Relaxed structures: Li2O

In Li2O, one Li atom in 32 (3-fold site) was replaced by Ni, Rb or Cd. All runs used one cell of 48 atoms, in which the atoms and the lattice relaxed.

Li2O (Pnma), relaxed in r2SCAN+rVV10:
{"group": "Pnma", "cell": {"a": 5.044, "b": 3.08, "c": 5.794}, "sites": [["Li", "4c", 0.0122, 0.75, 0.1601], ["Li", "4c", 0.1415, 0.75, 0.5795], ["O", "4c", 0.2455, 0.25, 0.3997]]}

Ni substituting for Li (3-fold site) in Li2O (Pnma), 1 in 32, spin-polarized, relaxed in HSE06:
48
Lattice="-5.0123 0 -5.8324 5.1271 0 -5.9316 -5.0697 -6.1371 0.0496" pbc="T T T"
Li -1.715 -2.316 -11.255
Li 0.088 -0.762 -10.859
Li -2.487 -3.91 -9.725
O -1.167 -2.311 -9.396
O -6.223 -5.37 -9.342
Li -4.277 -5.37 -9.233
Li -0.604 -3.854 -8.403
Li -0.637 -0.776 -8.368
Li -5.706 -3.826 -8.318
O 1.321 -0.773 -8.254
O -3.748 -3.83 -8.204
Li -2.389 -2.339 -7.872
Li -7.433 -5.37 -7.809
Ni -2.369 -5.37 -7.68
Li -4.925 -5.37 -6.768
Li -4.987 -2.312 -6.75
Li 0.083 -2.291 -6.8
O -1.237 -3.848 -6.482
O -1.222 -0.77 -6.489
O 3.833 -0.755 -6.531
O -6.291 -3.833 -6.44
Li -3.236 -3.828 -6.263
Li -3.189 -0.786 -6.345
Li 1.834 -0.775 -6.312
Li -6.85 -5.37 -5.421
Li -1.788 -5.37 -5.356
Li -1.773 -2.287 -5.373
O -3.746 -2.289 -5.258
O 1.323 -2.313 -5.307
O -8.799 -5.37 -5.202
O -3.727 -5.37 -5.174
Li 0.03 -3.841 -4.977
Li -5.12 -3.93 -4.87
Li -0.05 -0.673 -4.919
Li 2.496 -0.767 -3.88
Li -2.574 -3.835 -3.831
Li -2.545 -0.693 -3.843
O -6.159 -5.37 -3.655
O -1.225 -2.291 -3.515
Li -4.323 -2.306 -3.38
Li 0.746 -2.297 -3.43
Li -4.274 -5.37 -3.34
Li -0.661 -0.748 -2.521
O 1.278 -0.773 -2.36
O -3.792 -3.83 -2.311
Li -2.446 -2.264 -1.99
Li -5.007 -5.37 -0.873
Li -3.247 -3.817 -0.463

Ni substituting for Li (3-fold site) in Li2O (Pnma), 1 in 32, spin-polarized, relaxed in PBEsol:
48
Lattice="-5.0033 0 -5.8601 5.1338 0 -5.9734 -5.0686 -6.1329 0.0566" pbc="T T T"
Li -1.702 -2.315 -11.32
Li 0.098 -0.753 -10.927
Li -2.466 -3.913 -9.771
O -1.154 -2.307 -9.455
O -6.208 -5.366 -9.394
Li -4.25 -5.366 -9.284
Li -0.601 -3.862 -8.454
Li -5.691 -3.831 -8.361
Li -0.622 -0.769 -8.418
O 1.347 -0.762 -8.297
O -3.722 -3.838 -8.24
Li -2.374 -2.341 -7.911
Li -7.422 -5.366 -7.846
Ni -2.366 -5.366 -7.714
Li -4.904 -5.366 -6.792
Li -4.974 -2.308 -6.785
Li 0.094 -2.291 -6.842
O 3.825 -0.744 -6.593
O -1.243 -3.856 -6.536
O -6.273 -3.827 -6.478
O -1.204 -0.772 -6.534
Li -3.18 -0.783 -6.377
Li -3.228 -3.834 -6.292
Li 1.84 -0.766 -6.348
Li -6.841 -5.366 -5.449
Li -1.791 -5.366 -5.392
Li -1.768 -2.284 -5.404
O -3.743 -2.283 -5.277
O 1.325 -2.317 -5.333
O -8.795 -5.366 -5.224
O -3.715 -5.366 -5.179
Li 0.033 -3.847 -5.01
Li -5.109 -3.928 -4.889
Li -0.04 -0.671 -4.945
Li 2.5 -0.767 -3.903
Li -2.531 -0.687 -3.855
Li -2.568 -3.832 -3.846
O -6.147 -5.366 -3.691
O -1.219 -2.293 -3.538
Li 0.749 -2.296 -3.453
Li -4.319 -2.304 -3.396
Li -4.27 -5.366 -3.348
Li -0.667 -0.737 -2.537
O 1.28 -0.776 -2.367
O -3.789 -3.824 -2.311
Li -2.439 -2.259 -1.994
Li -5.022 -5.366 -0.876
Li -3.246 -3.817 -0.46

Ni substituting for Li (3-fold site) in Li2O (Pnma), 1 in 32, spin-polarized, relaxed in r2SCAN:
48
Lattice="-5.0099 0 -5.8511 5.1355 0 -5.9598 -5.0727 -6.1361 0.0543" pbc="T T T"
Li -1.708 -2.316 -11.299
Li 0.095 -0.757 -10.902
Li -2.475 -3.915 -9.759
O -6.215 -5.369 -9.377
O -1.159 -2.31 -9.435
Li -4.263 -5.369 -9.267
Li -0.603 -3.861 -8.439
Li -0.628 -0.772 -8.403
Li -5.701 -3.83 -8.348
O 1.338 -0.767 -8.287
O -3.735 -3.835 -8.233
Li -2.379 -2.341 -7.896
Li -7.429 -5.369 -7.832
Ni -2.37 -5.369 -7.698
Li -4.913 -5.369 -6.786
Li -4.982 -2.31 -6.776
Li 0.091 -2.293 -6.831
O 3.833 -0.749 -6.571
O -1.239 -3.853 -6.517
O -6.286 -3.83 -6.466
O -1.214 -0.772 -6.52
Li -3.187 -0.785 -6.366
Li -3.234 -3.835 -6.282
Li 1.839 -0.767 -6.336
Li -6.848 -5.369 -5.442
Li -1.792 -5.369 -5.379
Li -1.771 -2.286 -5.393
O -3.746 -2.288 -5.272
O 1.327 -2.314 -5.327
O -8.801 -5.369 -5.215
O -3.722 -5.369 -5.171
Li 0.033 -3.845 -4.996
Li -5.117 -3.929 -4.882
Li -0.044 -0.673 -4.936
Li 2.499 -0.766 -3.897
Li -2.537 -0.688 -3.854
Li -2.574 -3.836 -3.843
O -6.155 -5.369 -3.68
O -1.221 -2.292 -3.53
Li -4.323 -2.306 -3.391
Li 0.75 -2.296 -3.445
Li -4.275 -5.369 -3.344
Li -0.666 -0.741 -2.534
O 1.278 -0.774 -2.365
O -3.795 -3.828 -2.311
Li -2.442 -2.261 -1.991
Li -5.018 -5.369 -0.875
Li -3.249 -3.817 -0.46

Ni substituting for Li (3-fold site) in Li2O (Pnma), 1 in 32, spin-polarized, relaxed in r2SCAN+rVV10:
48
Lattice="-4.9958 0 -5.8299 5.1231 0 -5.9401 -5.0595 -6.1181 0.0551" pbc="T T T"
Li -1.701 -2.308 -11.26
Li 0.095 -0.756 -10.86
Li -2.47 -3.906 -9.729
O -1.153 -2.303 -9.404
O -6.197 -5.353 -9.344
Li -4.252 -5.353 -9.232
Li -0.599 -3.849 -8.412
Li -0.626 -0.772 -8.375
Li -5.686 -3.817 -8.319
O 1.335 -0.765 -8.256
O -3.725 -3.824 -8.201
Li -2.37 -2.335 -7.866
Li -7.405 -5.353 -7.8
Ni -2.357 -5.353 -7.674
Li -4.898 -5.353 -6.766
Li -4.968 -2.301 -6.753
Li 0.091 -2.288 -6.808
O -1.235 -3.841 -6.495
O -1.21 -0.77 -6.499
O 3.825 -0.747 -6.55
O -6.27 -3.819 -6.444
Li -3.226 -3.824 -6.26
Li -3.178 -0.784 -6.342
Li 1.834 -0.764 -6.315
Li -6.826 -5.353 -5.424
Li -1.784 -5.353 -5.361
Li -1.765 -2.28 -5.375
O -3.735 -2.282 -5.251
O 1.325 -2.306 -5.306
O -8.774 -5.353 -5.191
O -3.711 -5.353 -5.151
Li 0.032 -3.833 -4.975
Li -5.103 -3.916 -4.863
Li -0.044 -0.673 -4.918
Li 2.489 -0.762 -3.887
Li -2.57 -3.826 -3.832
Li -2.533 -0.682 -3.844
O -6.14 -5.353 -3.665
O -1.217 -2.286 -3.519
Li -4.309 -2.299 -3.376
Li 0.75 -2.29 -3.431
Li -4.264 -5.353 -3.33
Li -0.663 -0.74 -2.527
O 1.274 -0.772 -2.355
O -3.785 -3.817 -2.3
Li -2.433 -2.254 -1.981
Li -4.999 -5.353 -0.874
Li -3.241 -3.805 -0.457

Rb substituting for Li (3-fold site) in Li2O (Pnma), 1 in 32, relaxed in HSE06:
48
Lattice="-5.2157 0 -5.8512 5.2745 0 -5.9026 -5.2451 -6.3738 0.0257" pbc="T T T"
Li -1.703 -2.427 -11.292
Li 0.107 -0.875 -10.859
Li -2.888 -3.581 -9.82
O -6.515 -5.577 -9.298
Li -4.657 -5.577 -9.311
O -1.349 -2.458 -9.348
Li -0.589 -3.998 -8.363
Li -6.008 -3.894 -8.3
O 1.107 -1.104 -8.26
Li -0.763 -0.886 -8.326
O -4.138 -3.677 -8.234
Rb -2.531 -5.577 -7.956
Li -2.658 -2.323 -7.915
Li -7.714 -5.577 -7.833
Li -5.339 -5.577 -6.762
Li -5.113 -2.479 -6.778
Li 0.132 -2.302 -6.804
O -6.565 -4.03 -6.404
O -1.168 -3.923 -6.358
O 4.077 -0.857 -6.384
Li -3.28 -0.788 -6.352
O -1.32 -0.75 -6.429
Li 1.912 -0.865 -6.26
Li -3.333 -3.915 -6.234
O -3.781 -5.577 -5.386
Li -1.733 -2.354 -5.415
Li -7.177 -5.577 -5.272
Li -1.769 -5.577 -5.326
O 1.409 -2.422 -5.274
O -9.121 -5.577 -5.159
O -3.836 -2.359 -5.248
Li 0.077 -3.906 -4.982
Li -5.334 -4.262 -4.916
Li -0.089 -0.519 -4.942
Li -2.918 -1.2 -3.943
Li 2.635 -0.836 -3.87
O -6.057 -5.577 -3.758
Li -2.611 -3.945 -3.844
O -1.379 -2.323 -3.471
Li -4.272 -5.577 -3.398
Li -4.639 -2.543 -3.419
Li 0.606 -2.238 -3.444
Li -0.618 -0.783 -2.486
O 1.379 -0.753 -2.368
O -3.866 -4.027 -2.342
Li -2.687 -2.457 -2.038
Li -5.084 -5.577 -0.821
Li -3.309 -3.992 -0.475

Rb substituting for Li (3-fold site) in Li2O (Pnma), 1 in 32, relaxed in r2SCAN:
48
Lattice="-5.2255 0 -5.8549 5.2899 0 -5.9114 -5.2577 -6.3828 0.0282" pbc="T T T"
Li -1.701 -2.432 -11.301
Li 0.107 -0.876 -10.862
Li -2.895 -3.583 -9.827
O -1.349 -2.46 -9.356
O -6.527 -5.585 -9.304
Li -4.663 -5.585 -9.313
Li -0.588 -4.008 -8.377
Li -6.023 -3.899 -8.306
O 1.11 -1.107 -8.264
Li -0.765 -0.888 -8.334
O -4.148 -3.68 -8.236
Rb -2.531 -5.585 -7.977
Li -2.657 -2.32 -7.914
Li -7.726 -5.585 -7.83
Li -5.347 -5.585 -6.775
Li -5.122 -2.479 -6.787
Li 0.135 -2.308 -6.815
O -6.584 -4.037 -6.41
O -1.171 -3.929 -6.365
O 4.087 -0.858 -6.393
O -1.326 -0.75 -6.438
Li 1.926 -0.866 -6.276
Li -3.288 -0.787 -6.349
Li -3.332 -3.921 -6.248
O -3.783 -5.585 -5.393
Li -1.733 -2.355 -5.418
Li -7.186 -5.585 -5.275
Li -1.77 -5.585 -5.335
O 1.413 -2.422 -5.276
O -9.138 -5.585 -5.155
O -3.845 -2.365 -5.248
Li 0.075 -3.911 -4.979
Li -0.075 -0.521 -4.955
Li -5.333 -4.266 -4.927
Li -2.619 -3.951 -3.853
Li -2.927 -1.204 -3.944
Li 2.639 -0.836 -3.882
O -6.059 -5.585 -3.765
O -1.381 -2.327 -3.473
Li -4.276 -5.585 -3.398
Li -4.651 -2.549 -3.417
Li 0.607 -2.238 -3.445
Li -0.621 -0.779 -2.494
O 1.38 -0.755 -2.367
O -3.878 -4.033 -2.339
Li -2.69 -2.467 -2.031
Li -5.092 -5.585 -0.825
Li -3.32 -4 -0.466

Rb substituting for Li (3-fold site) in Li2O (Pnma), 1 in 32, relaxed in r2SCAN+rVV10:
48
Lattice="-5.2092 0 -5.8307 5.2821 0 -5.8947 -5.2456 -6.3631 0.032" pbc="T T T"
Li -1.683 -2.429 -11.259
Li 0.108 -0.873 -10.824
Li -2.887 -3.562 -9.783
O -6.505 -5.568 -9.269
Li -4.645 -5.568 -9.277
O -1.341 -2.449 -9.322
Li -0.586 -3.998 -8.352
Li -6.004 -3.888 -8.275
Li -0.758 -0.885 -8.307
O -4.135 -3.668 -8.199
O 1.111 -1.104 -8.231
Rb -2.52 -5.568 -7.956
Li -2.634 -2.305 -7.872
Li -7.691 -5.568 -7.784
Li -5.325 -5.568 -6.758
Li -5.101 -2.466 -6.765
Li 0.145 -2.306 -6.797
O -6.567 -4.027 -6.388
O 4.076 -0.858 -6.379
O -1.322 -0.746 -6.42
O -1.17 -3.915 -6.347
Li 1.93 -0.863 -6.263
Li -3.28 -0.781 -6.318
Li -3.315 -3.909 -6.231
O -3.769 -5.568 -5.372
Li -1.72 -2.343 -5.397
Li -1.763 -5.568 -5.321
O 1.409 -2.411 -5.255
Li -7.163 -5.568 -5.247
O -3.836 -2.362 -5.223
O -9.116 -5.568 -5.129
Li 0.072 -3.899 -4.961
Li -5.303 -4.256 -4.914
Li -0.057 -0.516 -4.946
Li -2.923 -1.21 -3.92
Li 2.629 -0.833 -3.873
Li -2.616 -3.939 -3.841
O -6.036 -5.568 -3.748
O -1.377 -2.323 -3.459
Li -4.26 -5.568 -3.374
Li -4.64 -2.543 -3.397
Li 0.605 -2.229 -3.429
Li -0.623 -0.774 -2.489
O 1.374 -0.753 -2.353
O -3.872 -4.02 -2.321
Li -2.671 -2.468 -2.01
Li -5.076 -5.568 -0.828
Li -3.317 -3.991 -0.455

Cd substituting for Li (3-fold site) in Li2O (Pnma), 1 in 32, spin-polarized, relaxed in HSE06:
48
Lattice="-5.1672 0 -5.8854 5.1806 0 -5.8965 -5.1739 -6.3286 0.0056" pbc="T T T"
Li -1.765 -2.407 -11.324
Li 0.024 -0.86 -10.874
Li -2.808 -3.627 -9.851
O -6.457 -5.538 -9.369
Li -4.575 -5.538 -9.383
O -1.32 -2.399 -9.396
Li -5.946 -3.913 -8.357
Li -0.772 -0.834 -8.363
Li -0.639 -3.91 -8.343
O -4.045 -3.748 -8.275
O 1.129 -0.998 -8.28
Cd -2.5 -5.538 -8.027
Li -7.641 -5.538 -7.875
Li -2.601 -2.331 -7.932
Li -5.175 -5.538 -6.812
Li -5.075 -2.495 -6.781
Li 0.099 -2.251 -6.786
O -6.488 -3.997 -6.452
O -1.314 -0.75 -6.457
O -1.213 -3.876 -6.386
O 3.961 -0.871 -6.392
Li -3.299 -0.786 -6.386
Li -3.278 -3.927 -6.264
Li 1.896 -0.819 -6.269
Li -7.123 -5.538 -5.373
Li -1.796 -5.538 -5.378
Li -1.772 -2.339 -5.433
O -9.057 -5.538 -5.289
O -3.791 -5.538 -5.312
O 1.376 -2.402 -5.278
O -3.798 -2.345 -5.273
Li 0.017 -3.886 -4.983
Li -5.297 -4.2 -4.921
Li -0.123 -0.546 -4.926
Li -2.815 -1.119 -3.96
Li -2.608 -3.938 -3.872
Li 2.566 -0.808 -3.877
O -6.124 -5.538 -3.754
O -1.327 -2.348 -3.505
Li 0.63 -2.263 -3.451
Li -4.29 -5.538 -3.375
Li -4.544 -2.484 -3.445
Li -0.646 -0.837 -2.452
O -3.847 -3.973 -2.364
O 1.327 -0.773 -2.369
Li -2.608 -2.416 -2.041
Li -5.092 -5.538 -0.874
Li -3.305 -3.96 -0.495

Cd substituting for Li (3-fold site) in Li2O (Pnma), 1 in 32, spin-polarized, relaxed in PBEsol:
48
Lattice="-5.164 0 -5.8971 5.1868 0 -5.9165 -5.1754 -6.3215 0.0097" pbc="T T T"
Li -1.772 -2.403 -11.344
Li 0.036 -0.838 -10.903
Li -2.784 -3.7 -9.874
O -6.453 -5.531 -9.399
Li -4.56 -5.531 -9.369
O -1.303 -2.407 -9.423
Li -5.945 -3.907 -8.37
Li -0.625 -3.918 -8.387
Li -0.769 -0.834 -8.38
O -4.039 -3.76 -8.283
O 1.137 -0.981 -8.293
Cd -2.476 -5.531 -8.005
Li -7.651 -5.531 -7.902
Li -2.566 -2.382 -7.939
Li -5.174 -5.531 -6.811
Li -5.091 -2.466 -6.793
Li 0.084 -2.275 -6.803
O -6.488 -3.985 -6.467
O -1.313 -0.756 -6.477
O -1.218 -3.869 -6.414
O 3.958 -0.872 -6.424
Li -3.292 -0.798 -6.414
Li -3.304 -3.925 -6.276
Li 1.871 -0.816 -6.286
Li -7.116 -5.531 -5.407
Li -1.803 -5.531 -5.393
Li -1.783 -2.338 -5.437
O -9.052 -5.531 -5.289
O -3.799 -5.531 -5.329
O 1.374 -2.404 -5.292
O -3.801 -2.337 -5.282
Li 0.025 -3.903 -4.996
Li -5.311 -4.16 -4.923
Li -0.136 -0.582 -4.933
Li -2.795 -1.041 -3.967
Li -2.602 -3.912 -3.871
Li 2.573 -0.829 -3.881
O -6.129 -5.531 -3.775
O -1.315 -2.334 -3.516
Li 0.655 -2.272 -3.458
Li -4.279 -5.531 -3.408
Li -4.52 -2.469 -3.448
Li -0.636 -0.823 -2.48
O -3.847 -3.966 -2.369
O 1.329 -0.775 -2.379
Li -2.577 -2.359 -2.032
Li -5.078 -5.531 -0.89
Li -3.303 -3.944 -0.507

Cd substituting for Li (3-fold site) in Li2O (Pnma), 1 in 32, spin-polarized, relaxed in r2SCAN:
48
Lattice="-5.1709 0 -5.8894 5.1887 0 -5.9044 -5.1798 -6.3292 0.0075" pbc="T T T"
Li -1.769 -2.408 -11.33
Li 0.029 -0.854 -10.879
Li -2.802 -3.655 -9.861
O -6.46 -5.538 -9.378
Li -4.571 -5.538 -9.375
O -1.315 -2.403 -9.406
Li -5.953 -3.912 -8.361
Li -0.636 -3.917 -8.359
Li -0.773 -0.835 -8.369
O -4.051 -3.751 -8.278
O 1.129 -0.996 -8.285
Cd -2.489 -5.538 -8.021
Li -7.652 -5.538 -7.882
Li -2.592 -2.345 -7.932
Li -5.175 -5.538 -6.816
Li -5.085 -2.487 -6.787
Li 0.095 -2.26 -6.794
O -6.497 -3.994 -6.458
O -1.317 -0.753 -6.465
O -1.215 -3.873 -6.391
O 3.965 -0.874 -6.399
Li -3.3 -0.791 -6.394
Li -3.287 -3.929 -6.27
Li 1.892 -0.818 -6.278
Li -7.125 -5.538 -5.387
Li -1.798 -5.538 -5.383
Li -1.777 -2.339 -5.434
O -9.062 -5.538 -5.287
O -3.794 -5.538 -5.317
O 1.379 -2.402 -5.283
O -3.801 -2.345 -5.275
Li 0.02 -3.893 -4.982
Li -5.304 -4.188 -4.924
Li -0.124 -0.559 -4.931
Li -2.811 -1.092 -3.964
Li -2.61 -3.931 -3.875
Li 2.57 -0.815 -3.883
O -6.128 -5.538 -3.769
O -1.324 -2.344 -3.509
Li 0.638 -2.265 -3.453
Li -4.291 -5.538 -3.387
Li -4.542 -2.482 -3.446
Li -0.644 -0.83 -2.462
O -3.853 -3.974 -2.365
O 1.326 -0.773 -2.372
Li -2.601 -2.402 -2.035
Li -5.093 -5.538 -0.878
Li -3.309 -3.956 -0.497

Cd substituting for Li (3-fold site) in Li2O (Pnma), 1 in 32, spin-polarized, relaxed in r2SCAN+rVV10:
48
Lattice="-5.1596 0 -5.8809 5.1749 0 -5.8936 -5.1672 -6.3154 0.0064" pbc="T T T"
Li -1.766 -2.403 -11.312
Li 0.027 -0.85 -10.862
Li -2.794 -3.654 -9.841
O -6.448 -5.526 -9.368
Li -4.565 -5.526 -9.359
O -1.313 -2.399 -9.391
Li -0.775 -0.835 -8.355
Li -5.942 -3.902 -8.348
Li -0.636 -3.909 -8.344
O -4.043 -3.743 -8.262
O 1.125 -0.994 -8.268
Cd -2.489 -5.526 -8.008
Li -7.636 -5.526 -7.869
Li -2.585 -2.348 -7.918
Li -5.165 -5.526 -6.805
Li -5.075 -2.479 -6.778
Li 0.092 -2.257 -6.784
O -1.315 -0.75 -6.456
O -6.482 -3.986 -6.449
O -1.214 -3.866 -6.386
O 3.953 -0.871 -6.393
Li -3.295 -0.789 -6.386
Li -3.282 -3.922 -6.262
Li 1.885 -0.815 -6.269
Li -7.11 -5.526 -5.38
Li -1.795 -5.526 -5.38
Li -1.774 -2.333 -5.425
O -9.043 -5.526 -5.279
O -3.787 -5.526 -5.31
O 1.373 -2.397 -5.273
O -3.794 -2.34 -5.267
Li 0.02 -3.887 -4.975
Li -5.293 -4.176 -4.916
Li -0.126 -0.56 -4.922
Li -2.802 -1.083 -3.954
Li -2.604 -3.922 -3.87
Li 2.564 -0.814 -3.876
O -6.114 -5.526 -3.763
O -1.32 -2.338 -3.504
Li -4.277 -5.526 -3.384
Li -4.529 -2.477 -3.441
Li 0.639 -2.26 -3.448
Li -0.644 -0.827 -2.457
O -3.843 -3.965 -2.361
O 1.324 -0.772 -2.367
Li -2.592 -2.389 -2.031
Li -5.082 -5.526 -0.881
Li -3.302 -3.947 -0.498
